Relaxed structures: I4/mmm In(101) on P-3m1 MgBr2(0001)

4 cells of In(101) on 3 of MgBr2(0001), with [1-1-1] along [1-100]; the film is strained by +0.1% and −0.5% in the plane and +0.5% along its normal. The learned potential PET-MAD placed the film on the substrate, for up to three pairs of terminations. DFT then relaxed up to 6 Å on each side of the interface, with the rest of the substrate held and the rest of the film rigid, and the same atoms of each slab alone.

The interface (Br18In20Mg9), relaxed in r2SCAN+rVV10:
47
Lattice="0 6.6227 0 -5.7354 -3.3114 0 0 0 43.2" pbc="T T F"
Br -3.821 -2.206 6.722
Br -5.733 1.105 6.722
Br -1.91 1.105 6.722
Mg -3.823 0.002 8.225
Mg 0 0.002 8.225
Mg -1.912 3.314 8.225
Br -5.733 -1.103 9.72
Br -1.909 -1.103 9.72
Br -3.821 2.209 9.72
Br -3.824 -2.208 12.979
Br -1.912 1.104 12.979
Br 0 4.415 12.979
Mg -3.824 0 14.477
Mg 0 0 14.477
Mg -1.912 3.311 14.477
Br -1.912 -1.104 15.974
Br -3.824 2.208 15.974
Br 0 2.208 15.974
Br -5.732 1.104 19.172
Br -1.909 1.106 19.172
Br -3.819 4.416 19.174
Mg -5.733 -3.31 20.667
Mg -3.82 0.001 20.672
Mg -1.908 3.312 20.673
Br -5.731 -1.105 22.173
Br -1.907 -1.101 22.173
Br -3.823 2.209 22.172
In -2.962 -1.613 25.829
In -0.063 0.07 25.804
In -2.89 1.702 25.828
In -0.057 3.422 25.817
In -4.875 -1.595 28.518
In -1.983 0.029 28.526
In -4.843 1.718 28.518
In -1.986 3.359 28.53
In -3.871 0.098 31.201
In -1.003 1.754 31.201
In -3.871 3.409 31.201
In -1.003 5.065 31.201
In -2.925 -1.547 33.843
In -0.057 0.109 33.843
In -2.925 1.764 33.843
In -0.057 3.42 33.843
In -4.845 -1.528 36.554
In -1.977 0.128 36.554
In -4.845 1.783 36.554
In -1.977 3.439 36.554

The strained slab of I4/mmm In(101) alone (In20), relaxed in r2SCAN+rVV10:
20
Lattice="0 6.6227 0 -5.7354 -3.3114 0 0 0 24" pbc="T T F"
In -2.929 -1.606 6.613
In -0.053 0.048 6.612
In -2.936 1.691 6.616
In -0.076 3.355 6.612
In -4.854 -1.62 9.313
In -1.974 0.028 9.313
In -4.853 1.68 9.313
In -1.996 3.341 9.313
In -3.889 0.058 11.985
In -1.021 1.714 11.985
In -3.889 3.37 11.985
In -1.021 5.026 11.985
In -2.943 -1.587 14.628
In -0.075 0.069 14.628
In -2.943 1.725 14.628
In -0.075 3.38 14.628
In -4.862 -1.568 17.339
In -1.994 0.088 17.339
In -4.862 1.744 17.339
In -1.994 3.399 17.339
